Relaxed structures from a DFT study of anatase TiO2 with 1 Er for Ti and 1 Ta for Ti in 8 formula units; lowest arrangement found, stress-free

They can include metastable forms, forms that only their symmetry keeps from distorting, and reference structures, such as a clean host or a free molecule. Many lattices were held, and may come from another functional. Learned potentials proposed many of the starting structures, and made any amorphous part.

A crystal, started in the anatase structure (1 Er, 16 O, 1 Ta and 6 Ti atoms), loosely relaxed in PBEsol with the lattice free:
24
Lattice="3.852 3.7794 0.004 3.8502 -3.7777 -0.0188 0.0175 -0.0281 -10.055" pbc="T T T"
O 3.843 -1.953 -9.742
O 3.833 3.509 -8.156
O 3.856 0.19 -8.142
Er 3.845 -1.93 -7.554
Ti 3.846 1.852 -7.293
O 2.007 1.851 -6.853
O 5.687 1.844 -6.846
O 3.841 1.864 -5.319
O 3.846 -1.935 -5.24
Ti 2.028 -1.956 -4.96
Ti 1.98 1.88 -4.95
O 1.932 -0.037 -4.488
O 5.768 -0.043 -4.489
O 5.673 1.827 -2.898
O 2.005 1.861 -2.889
Ta 1.894 -0.055 -2.46
Ti 5.734 -0.057 -2.463
O 3.82 -3.712 -2.122
O 3.841 -0.135 -2.113
O 1.909 -0.004 -0.485
O 5.761 -0.025 -0.526
Ti 3.797 -3.717 -0.069
Ti 3.859 0.149 -0.051
O 3.857 1.886 -0.059

A crystal, started in the anatase structure (ErTaTi6O16), loosely relaxed in PBEsol with the lattice free:
{"group": "P2", "cell": {"a": 5.43, "b": 5.43, "c": 9.829, "beta": 90.22}, "sites": [["Er", "1a", 0, 0.0059, 0], ["O", "2e", 0.0004, 0.5056, 0.6993], ["O", "2e", 0.0005, 0.0054, 0.7708], ["O", "2e", 0.2494, 0.2544, 0.5365], ["O", "2e", 0.2531, 0.7518, 0.4629], ["O", "2e", 0.2634, 0.2698, 0.937], ["O", "2e", 0.264, 0.7425, 0.0608], ["O", "2e", 0.4972, 0.5047, 0.2179], ["O", "2e", 0.4998, 0.0041, 0.6993], ["Ta", "1c", 0.5, 0.5057, 0], ["Ti", "1b", 0, 0.5114, 0.5], ["Ti", "1d", 0.5, 0.0121, 0.5], ["Ti", "2e", 0.2355, 0.24, 0.7347], ["Ti", "2e", 0.261, 0.7434, 0.2652]]}

A crystal, started in the anatase structure (1 Er, 16 O, 1 Ta and 6 Ti atoms), relaxed in PBEsol with the lattice free:
24
Lattice="3.8411 3.7874 -0.0113 3.8392 -3.7856 0.0076 0.0048 0.0235 -10.0381" pbc="T T T"
Ti 0.081 0.02 -9.996
Ti 3.852 0.023 -9.996
O 3.933 1.906 -9.653
O 3.78 -1.882 -9.644
O 0.025 0.021 -8.058
O 3.86 0.018 -8.061
Ti 3.811 -1.875 -7.637
Ti 3.766 1.914 -7.644
O 5.777 -1.847 -7.328
O 1.943 -1.823 -7.241
O 3.764 -1.981 -5.706
O 3.948 1.81 -5.728
Ti 5.778 1.88 -5.285
Er 1.936 1.83 -5.052
O 1.935 -0.271 -4.401
O 5.774 0.181 -4.398
O 1.943 1.849 -2.841
O 1.952 -1.9 -2.452
Ti 1.944 -0.102 -2.388
Ta 5.783 -0.036 -2.382
O 0.035 -0.029 -1.978
O 3.852 -0.019 -1.983
O 5.779 -0.106 -0.375
O 1.943 0.072 -0.384

A crystal, started in the anatase structure (1 Er, 16 O, 1 Ta and 6 Ti atoms), relaxed in r2SCAN+rVV10 with the lattice free:
24
Lattice="3.8424 3.7886 -0.0108 3.8412 -3.7874 0.0069 0.005 0.022 -10.0274" pbc="T T T"
Ti 0.079 0.017 -9.987
Ti 3.852 0.019 -9.987
O 3.775 -1.885 -9.638
O 3.945 1.904 -9.645
O 3.859 0.015 -8.05
O 0.024 0.018 -8.047
Ti 3.825 -1.878 -7.629
Ti 3.778 1.912 -7.636
O 5.779 -1.855 -7.33
O 1.941 -1.834 -7.237
O 3.765 -1.972 -5.698
O 3.946 1.819 -5.716
Ti 5.778 1.878 -5.281
Er 1.935 1.828 -5.045
O 1.934 -0.273 -4.395
O 5.775 0.182 -4.394
O 1.942 1.851 -2.831
O 1.955 -1.903 -2.44
Ti 1.945 -0.102 -2.387
Ta 5.785 -0.034 -2.38
O 3.855 -0.018 -1.984
O 3.877 3.757 -1.991
O 5.782 -0.116 -0.374
O 1.944 0.079 -0.381

A crystal, started in the anatase structure (1 Er, 16 O, 1 Ta and 6 Ti atoms), relaxed in LDA with the lattice free:
24
Lattice="3.8026 3.7616 -0.0155 3.8027 -3.7617 0.0173 -0.0024 0.042 -9.9526" pbc="T T T"
Ti 0.043 0.035 -9.908
Ti 3.785 0.036 -9.907
O 3.736 -1.848 -9.554
O 3.893 1.914 -9.569
O 3.81 -3.717 -7.967
O 3.818 0.044 -7.984
Ti 3.833 -1.838 -7.563
Ti 3.791 1.923 -7.579
O 5.715 -1.796 -7.256
O 1.912 -1.751 -7.167
O 3.72 -2.005 -5.655
O 3.906 1.756 -5.671
Ti 5.714 1.869 -5.232
Er 1.911 1.815 -5.015
O 1.91 -0.261 -4.362
O 5.714 0.165 -4.367
O 1.916 1.833 -2.817
O 1.923 -1.883 -2.454
Ti 1.916 -0.079 -2.369
Ta 5.719 -0.023 -2.369
O 3.803 -0.02 -1.96
O 3.832 3.735 -1.977
O 5.718 -0.102 -0.363
O 1.916 0.074 -0.377
